Relaxed structures: RbScPo2

In RbScPo2, a fraction x of the Sc atoms was replaced by Lu. Every composition used one cell of 12 atoms with 3 of these sites, and the atoms and the lattice relaxed.

RbScPo2 (R-3m), relaxed in HSE06:
{"group": "R-3m", "cell": {"a": 4.431, "c": 25.978}, "sites": [["Po", "6c", 0, 0, 0.2303], ["Rb", "3a", 0, 0, 0], ["Sc", "3b", 0, 0, 0.5]]}

RbScPo2 (started in R-3m), relaxed in PBEsol (doubtful: it relaxed to a cell whose proportions differ from the given one's by over 8%):
{"group": "C2/m", "cell": {"a": 7.568, "b": 4.37, "c": 8.935, "beta": 106.41}, "sites": [["Po", "4i", 0.231, 0, 0.693], ["Rb", "2a", 0, 0, 0], ["Sc", "2d", 0, 0.5, 0.5]]}

RbScPo2 (R-3m), relaxed in r2SCAN:
{"group": "R-3m", "cell": {"a": 4.445, "c": 25.933}, "sites": [["Po", "6c", 0, 0, 0.2307], ["Rb", "3a", 0, 0, 0], ["Sc", "3b", 0, 0, 0.5]]}

RbScPo2 (R-3m), relaxed in r2SCAN+D3(BJ)-ATM+SOC:
{"group": "R-3m", "cell": {"a": 4.419, "c": 25.78}, "sites": [["Po", "6c", 0, 0, 0.2312], ["Rb", "3a", 0, 0, 0], ["Sc", "3b", 0, 0, 0.5]]}

RbScPo2 (started in R-3m), relaxed in LC-ωPBE:
{"group": "C2/m", "cell": {"a": 7.586, "b": 4.381, "c": 8.97, "beta": 106.39}, "sites": [["Po", "4i", 0.2304, 0, 0.6913], ["Rb", "2a", 0, 0, 0], ["Sc", "2d", 0, 0.5, 0.5]]}

Rb3LuSc2Po6 (C2/m), relaxed in PBEsol (doubtful: it relaxed to a cell whose proportions differ from the given one's by over 8%):
{"group": "C2/m", "cell": {"a": 7.635, "b": 13.225, "c": 8.954, "beta": 106.53}, "sites": [["Lu", "2d", 0, 0.5, 0.5], ["Po", "4i", 0.2243, 0, 0.6947], ["Po", "8j", 0.2355, 0.3298, 0.6956], ["Rb", "2a", 0, 0, 0], ["Rb", "4g", 0, 0.3354, 0], ["Sc", "4h", 0, 0.167, 0.5]]}

Rb3LuSc2Po6 (C2/m), relaxed in r2SCAN:
{"group": "C2/m", "cell": {"a": 7.761, "b": 13.443, "c": 9.036, "beta": 106.65}, "sites": [["Lu", "2d", 0, 0.5, 0.5], ["Po", "4i", 0.2245, 0, 0.6937], ["Po", "8j", 0.2348, 0.33, 0.6945], ["Rb", "2a", 0, 0, 0], ["Rb", "4g", 0, 0.3353, 0], ["Sc", "4h", 0, 0.1669, 0.5]]}

Rb3LuSc2Po6 (C2/m), relaxed in r2SCAN+D3(BJ)-ATM+SOC:
{"group": "C2/m", "cell": {"a": 7.716, "b": 13.364, "c": 8.983, "beta": 106.65}, "sites": [["Lu", "2d", 0, 0.5, 0.5], ["Po", "4i", 0.2253, 0, 0.6952], ["Po", "8j", 0.2353, 0.3302, 0.6962], ["Rb", "2a", 0, 0, 0], ["Rb", "4g", 0, 0.3356, 0], ["Sc", "4h", 0, 0.167, 0.5]]}

Rb3LuSc2Po6 (C2/m), relaxed in LC-ωPBE:
{"group": "C2/m", "cell": {"a": 7.663, "b": 13.272, "c": 8.995, "beta": 106.52}, "sites": [["Lu", "2d", 0, 0.5, 0.5], ["Po", "4i", 0.2225, 0, 0.693], ["Po", "8j", 0.2357, 0.3292, 0.6942], ["Rb", "2a", 0, 0, 0], ["Rb", "4g", 0, 0.3364, 0], ["Sc", "4h", 0, 0.167, 0.5]]}

Rb3Lu2ScPo6 (C2/m), relaxed in PBEsol (doubtful: it relaxed to a cell whose proportions differ from the given one's by over 8%):
{"group": "C2/m", "cell": {"a": 7.7, "b": 13.338, "c": 8.971, "beta": 106.64}, "sites": [["Lu", "4h", 0, 0.3336, 0.5], ["Po", "4i", 0.24, 0.5, 0.6982], ["Po", "8j", 0.2288, 0.1632, 0.6973], ["Rb", "2b", 0, 0.5, 0], ["Rb", "4g", 0, 0.1687, 0], ["Sc", "2c", 0, 0, 0.5]]}

Rb3Lu2ScPo6 (C2/m), relaxed in r2SCAN:
{"group": "C2/m", "cell": {"a": 7.823, "b": 13.551, "c": 9.055, "beta": 106.75}, "sites": [["Lu", "4h", 0, 0.3336, 0.5], ["Po", "4i", 0.2389, 0.5, 0.6969], ["Po", "8j", 0.2288, 0.1634, 0.6961], ["Rb", "2b", 0, 0.5, 0], ["Rb", "4g", 0, 0.1686, 0], ["Sc", "2c", 0, 0, 0.5]]}

Rb3Lu2ScPo6 (C2/m), relaxed in LC-ωPBE:
{"group": "C2/m", "cell": {"a": 7.738, "b": 13.403, "c": 9.017, "beta": 106.64}, "sites": [["Lu", "4h", 0, 0.3337, 0.5], ["Po", "4i", 0.2408, 0.5, 0.6971], ["Po", "8j", 0.2278, 0.1626, 0.696], ["Rb", "2b", 0, 0.5, 0], ["Rb", "4g", 0, 0.1695, 0], ["Sc", "2c", 0, 0, 0.5]]}

RbLuPo2 (R-3m), relaxed in HSE06:
{"group": "R-3m", "cell": {"a": 4.557, "c": 26.121}, "sites": [["Lu", "3b", 0, 0, 0.5], ["Po", "6c", 0, 0, 0.2328], ["Rb", "3a", 0, 0, 0]]}

RbLuPo2 (started in R-3m), relaxed in PBEsol (doubtful: it relaxed to a cell whose proportions differ from the given one's by over 8%):
{"group": "C2/m", "cell": {"a": 7.765, "b": 4.483, "c": 8.988, "beta": 106.74}, "sites": [["Lu", "2d", 0, 0.5, 0.5], ["Po", "4i", 0.2333, 0, 0.7], ["Rb", "2a", 0, 0, 0]]}

RbLuPo2 (R-3m), relaxed in r2SCAN:
{"group": "R-3m", "cell": {"a": 4.552, "c": 26.049}, "sites": [["Lu", "3b", 0, 0, 0.5], ["Po", "6c", 0, 0, 0.2329], ["Rb", "3a", 0, 0, 0]]}

RbLuPo2 (R-3m), relaxed in r2SCAN+D3(BJ)-ATM+SOC:
{"group": "R-3m", "cell": {"a": 4.523, "c": 25.892}, "sites": [["Lu", "3b", 0, 0, 0.5], ["Po", "6c", 0, 0, 0.2334], ["Rb", "3a", 0, 0, 0]]}

RbLuPo2 (R-3m), relaxed in LC-ωPBE:
{"group": "R-3m", "cell": {"a": 4.51, "c": 25.962}, "sites": [["Lu", "3b", 0, 0, 0.5], ["Po", "6c", 0, 0, 0.233], ["Rb", "3a", 0, 0, 0]]}
